Relaxed structures: In0.875Al0.125As0.5P0.5/In0.875Al0.125P on InP(110)

Each layer is strained to the substrate's lattice, and an alloy is one quasirandom cell.

A superlattice of the two layers (Al8As16In56P48), relaxed in r2SCAN:
128
Lattice="8.3226 0 0 0 11.77 0 0 0 33.2385" pbc="T T T"
P 6.227 10.212 0.917
In 4.24 0.028 1.011
In 8.232 0.001 1.025
As 2.095 4.45 1.016
In 8.273 5.954 1.03
In 4.203 5.984 1.075
As 2.084 10.339 1.097
As 6.218 4.321 1.197
In 2.103 2.923 3.147
In 6.181 8.938 3.136
As 8.201 1.532 3.152
P 4.181 7.393 3.186
As 8.307 7.426 3.2
As 4.279 1.434 3.269
Al 6.215 2.967 3.26
In 2.145 8.886 3.253
P 6.222 4.35 5.194
In 8.312 11.722 5.236
As 2.092 4.435 5.265
In 4.225 5.922 5.252
In 8.251 5.879 5.298
P 2.2 10.404 5.293
P 6.129 10.375 5.256
Al 4.183 11.757 5.301
P 4.184 1.355 7.255
In 2.157 2.879 7.346
In 6.178 2.93 7.315
P 8.296 7.387 7.348
In 2.099 8.822 7.315
In 6.223 8.873 7.334
As 8.313 1.451 7.356
P 4.187 7.357 7.355
In 8.296 5.918 9.446
In 4.218 0.046 9.454
As 2.105 4.407 9.464
In 4.187 5.961 9.487
As 2.093 10.305 9.481
P 6.221 10.276 9.458
In 8.257 11.763 9.502
As 6.215 4.316 9.567
As 8.207 1.536 11.607
In 2.107 2.916 11.609
Al 6.214 2.965 11.648
P 4.18 7.384 11.589
As 8.31 7.415 11.607
In 6.18 8.925 11.609
As 4.277 1.436 11.713
In 2.149 8.881 11.662
P 6.223 4.344 13.584
As 2.094 4.433 13.72
In 4.225 5.918 13.656
In 8.254 5.875 13.713
P 2.2 10.403 13.707
P 6.128 10.367 13.723
In 8.31 11.721 13.685
Al 4.182 11.759 13.746
P 4.177 1.352 15.712
In 6.178 2.934 15.717
In 2.101 8.828 15.733
As 8.317 1.453 15.804
In 2.155 2.896 15.818
P 4.177 7.345 15.762
P 8.31 7.374 15.769
In 6.226 8.851 15.79
P 6.228 4.382 17.819
In 0.002 5.866 17.844
In 4.163 5.871 17.845
P 2.089 10.266 17.835
P 2.099 4.378 17.887
P 6.236 10.275 17.902
In 0.003 11.713 17.917
In 4.162 11.743 17.88
In 6.224 2.893 19.908
P 4.163 7.345 19.912
P 0.002 7.373 19.916
In 2.102 8.831 19.927
P 0 1.449 19.956
P 4.169 1.358 20.041
In 2.105 2.9 19.971
In 6.224 8.827 19.991
P 2.082 4.448 22
P 6.242 4.408 21.954
In 4.181 5.897 21.992
In 8.305 5.903 21.988
P 2.184 10.38 21.961
Al 4.176 11.726 21.996
In 8.304 11.718 22.006
P 6.136 10.297 22.103
P 4.161 1.376 23.921
P 0 1.468 24.032
In 2.102 2.902 24.011
In 6.222 2.898 23.998
P 4.268 7.447 24.023
P 8.215 7.477 24.006
In 2.097 8.836 23.996
Al 6.222 8.845 24.021
In 8.303 5.901 26.047
P 6.239 10.208 25.981
P 2.09 4.417 26.059
P 6.232 4.383 26.071
In 4.179 5.893 26.053
P 2.079 10.296 26.068
In 4.18 11.727 26.055
In 8.299 11.723 26.061
P 8.315 1.444 28.123
In 2.101 2.903 28.13
In 6.223 2.897 28.148
P 0 7.384 28.129
P 4.161 7.353 28.13
In 2.098 8.838 28.14
In 6.224 8.837 28.143
P 4.172 1.353 28.218
P 2.079 4.448 30.165
P 6.241 4.418 30.19
In 4.178 5.901 30.21
In 8.303 5.909 30.195
P 2.184 10.382 30.169
Al 4.177 11.724 30.175
In 8.305 11.719 30.181
P 6.137 10.303 30.261
P 4.168 1.382 32.085
P 8.317 1.468 32.204
In 2.102 2.886 32.161
In 6.221 2.894 32.216
P 4.276 7.463 32.233
P 8.202 7.493 32.205
In 2.095 8.835 32.2
Al 6.219 8.862 32.186
